Relaxed structures from a DFT study of CNH2 adsorbed on Si-terminated NiSi2(111)

They can include metastable forms and reference structures, such as a clean host or a free molecule. Learned potentials proposed many of the starting structures, and made any amorphous part.

A slab (CH2NNi36Si72), relaxed in rev-vdW-DF2 with the first 54 atoms held:
112
Lattice="11.5344 0 0 -5.7672 9.9891 0 0 0 27.5" pbc="T T F"
Si 0 2.22 6
Si 3.845 2.22 6
Si 7.69 2.22 6
Si -1.922 5.55 6
Si 1.922 5.55 6
Si 5.767 5.55 6
Si -3.845 8.879 6
Si 0 8.879 6
Si 3.845 8.879 6
Ni 1.922 1.11 6.785
Ni 5.767 1.11 6.785
Ni 9.612 1.11 6.785
Ni 0 4.44 6.785
Ni 3.845 4.44 6.785
Ni 7.69 4.44 6.785
Ni -1.922 7.769 6.785
Ni 1.922 7.769 6.785
Ni 5.767 7.769 6.785
Si 0 0 7.57
Si 3.845 0 7.57
Si 7.69 0 7.57
Si -1.922 3.33 7.57
Si 1.922 3.33 7.57
Si 5.767 3.33 7.57
Si -3.845 6.659 7.57
Si 0 6.659 7.57
Si 3.845 6.659 7.57
Si 1.922 1.11 9.139
Si 5.767 1.11 9.139
Si 9.612 1.11 9.139
Si 0 4.44 9.139
Si 3.845 4.44 9.139
Si 7.69 4.44 9.139
Si -1.922 7.769 9.139
Si 1.922 7.769 9.139
Si 5.767 7.769 9.139
Ni 0 0 9.924
Ni 3.845 0 9.924
Ni 7.69 0 9.924
Ni -1.922 3.33 9.924
Ni 1.922 3.33 9.924
Ni 5.767 3.33 9.924
Ni -3.845 6.659 9.924
Ni 0 6.659 9.924
Ni 3.845 6.659 9.924
Si 0 2.22 10.709
Si 3.845 2.22 10.709
Si 7.69 2.22 10.709
Si -1.922 5.55 10.709
Si 1.922 5.55 10.709
Si 5.767 5.55 10.709
Si -3.845 8.879 10.709
Si 0 8.879 10.709
Si 3.845 8.879 10.709
Si 0.044 0.007 12.279
Si -1.895 3.314 12.274
Si 1.938 3.289 12.279
Si 5.795 3.31 12.28
Si -3.814 6.645 12.28
Si 0.022 6.631 12.271
Si 3.89 6.633 12.276
Si -1.916 9.986 12.269
Si 1.958 9.984 12.271
Ni 1.954 5.486 13.029
Ni -0.008 8.884 13.015
Ni 3.916 8.883 13.029
Ni 0.007 2.216 13.129
Ni 3.874 2.204 13.091
Ni 7.722 2.202 13.065
Ni -1.891 5.53 13.065
Ni 5.809 5.525 13.062
Ni -3.814 8.862 13.091
Si 1.954 7.751 13.629
Si 1.942 1.099 13.886
Si 5.801 1.095 13.87
Si 9.626 1.089 13.92
Si 0.024 4.437 13.921
Si 3.881 4.423 13.871
Si 7.735 4.413 13.87
Si -1.891 7.747 13.872
Si 5.801 7.747 13.87
Si 1.96 5.476 15.409
Si 5.849 5.501 15.44
Si 0.033 8.859 15.354
Si 3.928 8.881 15.408
Si 0.005 2.216 15.531
Si 3.895 2.177 15.482
Si 7.731 2.203 15.46
Si -1.888 5.521 15.46
Si -3.782 8.857 15.482
Ni 2.008 7.719 15.805
Ni 5.835 1.038 16.193
Ni 1.944 1.098 16.191
Ni 3.906 4.414 16.195
Ni 7.737 4.411 16.177
Ni -1.826 7.745 16.196
Ni 5.821 7.728 16.194
Ni 9.597 1.042 16.276
Ni 0.05 4.485 16.276
Si 3.866 6.648 16.81
Si -1.891 3.31 16.95
Si 1.974 3.324 16.937
Si 5.824 3.277 16.912
Si -3.771 6.636 16.912
Si -5.736 9.946 16.937
Si -1.877 9.963 16.938
Si 0.193 6.834 17.049
Si 1.866 9.735 17.047
C 1.633 7.937 17.762
N 2.793 7.269 18.447
H 2.498 6.482 19.042
H 3.33 7.921 19.034

A slab (CH2NNi36Si72), relaxed in rev-vdW-DF2 with the first 54 atoms held:
112
Lattice="11.5344 0 0 -5.7672 9.9891 0 0 0 27.5" pbc="T T F"
Si 0 2.22 6
Si 3.845 2.22 6
Si 7.69 2.22 6
Si -1.922 5.55 6
Si 1.922 5.55 6
Si 5.767 5.55 6
Si -3.845 8.879 6
Si 0 8.879 6
Si 3.845 8.879 6
Ni 1.922 1.11 6.785
Ni 5.767 1.11 6.785
Ni 9.612 1.11 6.785
Ni 0 4.44 6.785
Ni 3.845 4.44 6.785
Ni 7.69 4.44 6.785
Ni -1.922 7.769 6.785
Ni 1.922 7.769 6.785
Ni 5.767 7.769 6.785
Si 0 0 7.57
Si 3.845 0 7.57
Si 7.69 0 7.57
Si -1.922 3.33 7.57
Si 1.922 3.33 7.57
Si 5.767 3.33 7.57
Si -3.845 6.659 7.57
Si 0 6.659 7.57
Si 3.845 6.659 7.57
Si 1.922 1.11 9.139
Si 5.767 1.11 9.139
Si 9.612 1.11 9.139
Si 0 4.44 9.139
Si 3.845 4.44 9.139
Si 7.69 4.44 9.139
Si -1.922 7.769 9.139
Si 1.922 7.769 9.139
Si 5.767 7.769 9.139
Ni 0 0 9.924
Ni 3.845 0 9.924
Ni 7.69 0 9.924
Ni -1.922 3.33 9.924
Ni 1.922 3.33 9.924
Ni 5.767 3.33 9.924
Ni -3.845 6.659 9.924
Ni 0 6.659 9.924
Ni 3.845 6.659 9.924
Si 0 2.22 10.709
Si 3.845 2.22 10.709
Si 7.69 2.22 10.709
Si -1.922 5.55 10.709
Si 1.922 5.55 10.709
Si 5.767 5.55 10.709
Si -3.845 8.879 10.709
Si 0 8.879 10.709
Si 3.845 8.879 10.709
Si 0.036 0.008 12.277
Si -1.902 3.318 12.27
Si 1.933 3.294 12.277
Si 5.789 3.314 12.277
Si -3.82 6.648 12.277
Si 0.031 6.626 12.274
Si 3.88 6.639 12.277
Si -1.892 9.971 12.27
Si 1.967 9.979 12.274
Ni 1.954 5.496 13.037
Ni 0.038 8.858 13.044
Ni 3.906 8.878 13.037
Ni -0.004 2.223 13.127
Ni 3.868 2.188 13.064
Ni 7.716 2.207 13.054
Ni -1.898 5.533 13.055
Ni 5.802 5.53 13.065
Ni -3.806 8.875 13.064
Si 1.985 7.733 13.744
Si 5.8 1.091 13.849
Si -1.889 7.751 13.849
Si 1.931 1.105 13.874
Si 9.612 1.084 13.932
Si 3.874 4.408 13.851
Si 7.731 4.416 13.871
Si 0.022 4.453 13.932
Si 5.809 7.76 13.852
Si 3.873 2.16 15.448
Si 7.713 2.213 15.45
Si -1.904 5.532 15.45
Si 1.97 5.485 15.437
Si 5.808 5.526 15.439
Si 0.073 8.837 15.375
Si -3.779 8.885 15.448
Si 3.925 8.871 15.437
Si -0.024 2.234 15.526
Ni 2.08 7.678 15.972
Ni 5.803 1.048 16.149
Ni -1.851 7.77 16.149
Ni 1.912 1.116 16.177
Ni 3.9 4.364 16.152
Ni 7.711 4.427 16.171
Ni 5.86 7.759 16.152
Ni 9.569 1.065 16.269
Ni 0.018 4.501 16.27
Si -1.914 3.325 16.95
Si 1.946 3.337 16.911
Si 5.811 3.267 16.883
Si 3.954 6.596 16.852
Si -3.769 6.653 16.883
Si -1.908 9.981 16.928
Si 5.773 9.965 16.911
Si 0.137 6.923 17.063
Si 1.762 9.739 17.063
C 1.219 8.175 18.084
N 1.737 7.876 19.306
H 1.636 6.943 19.7
H 2.494 8.432 19.699

A slab (CH2NNi36Si72), relaxed in rev-vdW-DF2 with the first 54 atoms held:
112
Lattice="11.5344 0 0 -5.7672 9.9891 0 0 0 27.5" pbc="T T F"
Si 0 2.22 6
Si 3.845 2.22 6
Si 7.69 2.22 6
Si -1.922 5.55 6
Si 1.922 5.55 6
Si 5.767 5.55 6
Si -3.845 8.879 6
Si 0 8.879 6
Si 3.845 8.879 6
Ni 1.922 1.11 6.785
Ni 5.767 1.11 6.785
Ni 9.612 1.11 6.785
Ni 0 4.44 6.785
Ni 3.845 4.44 6.785
Ni 7.69 4.44 6.785
Ni -1.922 7.769 6.785
Ni 1.922 7.769 6.785
Ni 5.767 7.769 6.785
Si 0 0 7.57
Si 3.845 0 7.57
Si 7.69 0 7.57
Si -1.922 3.33 7.57
Si 1.922 3.33 7.57
Si 5.767 3.33 7.57
Si -3.845 6.659 7.57
Si 0 6.659 7.57
Si 3.845 6.659 7.57
Si 1.922 1.11 9.139
Si 5.767 1.11 9.139
Si 9.612 1.11 9.139
Si 0 4.44 9.139
Si 3.845 4.44 9.139
Si 7.69 4.44 9.139
Si -1.922 7.769 9.139
Si 1.922 7.769 9.139
Si 5.767 7.769 9.139
Ni 0 0 9.924
Ni 3.845 0 9.924
Ni 7.69 0 9.924
Ni -1.922 3.33 9.924
Ni 1.922 3.33 9.924
Ni 5.767 3.33 9.924
Ni -3.845 6.659 9.924
Ni 0 6.659 9.924
Ni 3.845 6.659 9.924
Si 0 2.22 10.709
Si 3.845 2.22 10.709
Si 7.69 2.22 10.709
Si -1.922 5.55 10.709
Si 1.922 5.55 10.709
Si 5.767 5.55 10.709
Si -3.845 8.879 10.709
Si 0 8.879 10.709
Si 3.845 8.879 10.709
Si -1.885 3.306 12.274
Si 1.954 3.313 12.279
Si 5.81 3.309 12.278
Si -3.816 6.64 12.267
Si 0.033 6.637 12.264
Si 3.88 6.653 12.277
Si -5.737 9.978 12.274
Si -1.893 9.973 12.265
Si 1.958 9.974 12.273
Ni 0.025 8.854 13.036
Ni 0.031 2.199 13.089
Ni 3.886 2.201 13.062
Ni 7.741 2.194 13.085
Ni -1.888 5.531 13.053
Ni 1.963 5.539 13.062
Ni 5.801 5.531 13.062
Ni -3.811 8.861 13.055
Ni 3.882 8.879 13.085
Si 1.967 1.09 13.844
Si 5.808 1.083 13.843
Si 0.042 4.428 13.842
Si 7.729 4.421 13.848
Si -1.894 7.744 13.835
Si 1.956 7.757 13.843
Si 5.806 7.751 13.846
Si 9.663 1.097 13.941
Si 3.884 4.421 13.852
Si 3.919 2.198 15.443
Si -1.871 5.511 15.421
Si 1.993 5.536 15.442
Si 5.818 5.52 15.444
Si -0.029 8.804 15.385
Si -3.798 8.857 15.422
Si 0.058 2.196 15.475
Si 7.753 2.178 15.459
Si 3.89 8.864 15.457
Ni 5.827 1.047 16.147
Ni 2.003 1.09 16.143
Ni 0.075 4.432 16.14
Ni 1.951 7.761 16.147
Ni 5.805 7.752 16.149
Ni 3.913 4.418 16.159
Ni 7.742 4.391 16.151
Ni -1.915 7.714 16.154
Ni 9.697 1.097 16.331
Si 1.994 3.313 16.883
Si 5.817 3.279 16.921
Si -1.84 3.398 16.943
Si -3.818 6.617 16.863
Si 3.88 6.64 16.923
Si 0.042 6.652 16.887
Si -5.616 9.938 16.938
Si -1.858 9.941 16.892
Si 1.849 9.884 16.946
C 8.924 0.649 17.992
N 9.189 0.797 19.266
H 10.032 1.284 19.581
H 8.57 0.436 19.994
